Relaxed crystal structures

Ga3Al5O12 (R3), relaxed in r2SCAN:
{"group": "R3", "cell": {"a": 4.845, "c": 26.301}, "sites": [["Ga", "3a", 0, 0, 0.0725], ["Al", "3a", 0, 0, 0.1752], ["Ga", "3a", 0, 0, 0.3225], ["Al", "3a", 0, 0, 0.4273], ["Ga", "3a", 0, 0, 0.5713], ["Al", "3a", 0, 0, 0.6763], ["Al", "3a", 0, 0, 0.8245], ["Al", "3a", 0, 0, 0.9264], ["O", "9b", 0.6864, -0.0049, 0.1276], ["O", "9b", 0.2961, -0.0164, 0.3771], ["O", "9b", 0.6872, -0.0169, 0.6266], ["O", "9b", 0.2923, -0.0158, 0.8758]]}

Al5Rh3O12 (R3), relaxed in r2SCAN:
{"group": "R3", "cell": {"a": 4.915, "c": 26.686}, "sites": [["Rh", "3a", 0, 0, 0.075], ["Al", "3a", 0, 0, 0.1747], ["Rh", "3a", 0, 0, 0.3238], ["Al", "3a", 0, 0, 0.4245], ["Rh", "3a", 0, 0, 0.5729], ["Al", "3a", 0, 0, 0.6722], ["Al", "3a", 0, 0, 0.8221], ["Al", "3a", 0, 0, 0.9206], ["O", "9b", 0.6773, -0.008, 0.1245], ["O", "9b", 0.2897, -0.029, 0.3741], ["O", "9b", 0.6803, -0.0319, 0.623], ["O", "9b", 0.2793, -0.0281, 0.8709]]}

Co3Al5O12 (R3), relaxed in r2SCAN:
{"group": "R3", "cell": {"a": 4.76, "c": 25.975}, "sites": [["Co", "3a", 0, 0, 0.0765], ["Al", "3a", 0, 0, 0.1768], ["Co", "3a", 0, 0, 0.3264], ["Al", "3a", 0, 0, 0.4249], ["Co", "3a", 0, 0, 0.5771], ["Al", "3a", 0, 0, 0.6747], ["Al", "3a", 0, 0, 0.824], ["Al", "3a", 0, 0, 0.9244], ["O", "9b", 0.6917, -0.0019, 0.1248], ["O", "9b", 0.3013, -0.0072, 0.3752], ["O", "9b", 0.6908, -0.0083, 0.6252], ["O", "9b", 0.3015, -0.0036, 0.8744]]}

Ga3Al5O12 (R3c), relaxed in r2SCAN:
{"group": "R3c", "cell": {"a": 9.691, "c": 13.148}, "sites": [["Ga", "18b", 0.4996, -0.0002, 0.1445], ["Al", "18b", 0.5, 0.0005, 0.3528], ["Al", "6a", 0, 0, 0.1488], ["Al", "6a", 0, 0, 0.3528], ["O", "18b", 0.8459, -0.0079, 0.2522], ["O", "18b", 0.344, -0.0076, 0.254], ["O", "18b", 0.8444, 0.492, 0.2534], ["O", "18b", 0.3422, 0.4964, 0.2553]]}

Ga3Al5O12 (Cm), relaxed in r2SCAN:
{"group": "Cm", "cell": {"a": 11.956, "b": 2.943, "c": 11.398, "beta": 104.2}, "sites": [["Ga", "2a", 0.0905, 0, 0.3973], ["Ga", "2a", 0.0933, 0, 0.899], ["Ga", "2a", 0.908, 0, 0.1006], ["Al", "2a", 0.9104, 0, 0.6024], ["Al", "2a", 0.3406, 0, 0.344], ["Al", "2a", 0.3406, 0, 0.8374], ["Al", "2a", 0.6616, 0, 0.1599], ["Al", "2a", 0.6578, 0, 0.6578], ["O", "2a", 0.1677, 0, 0.0591], ["O", "2a", 0.1619, 0, 0.5578], ["O", "2a", 0.8388, 0, 0.4472], ["O", "2a", 0.8349, 0, 0.9391], ["O", "2a", 0.1762, 0, 0.2817], ["O", "2a", 0.1749, 0, 0.7786], ["O", "2a", 0.8259, 0, 0.2208], ["O", "2a", 0.8266, 0, 0.7145], ["O", "2a", 0.502, 0, 0.1285], ["O", "2a", 0.4952, 0, 0.6279], ["O", "2a", 0.4984, 0, 0.3688], ["O", "2a", 0.5001, 0, 0.8702]]}
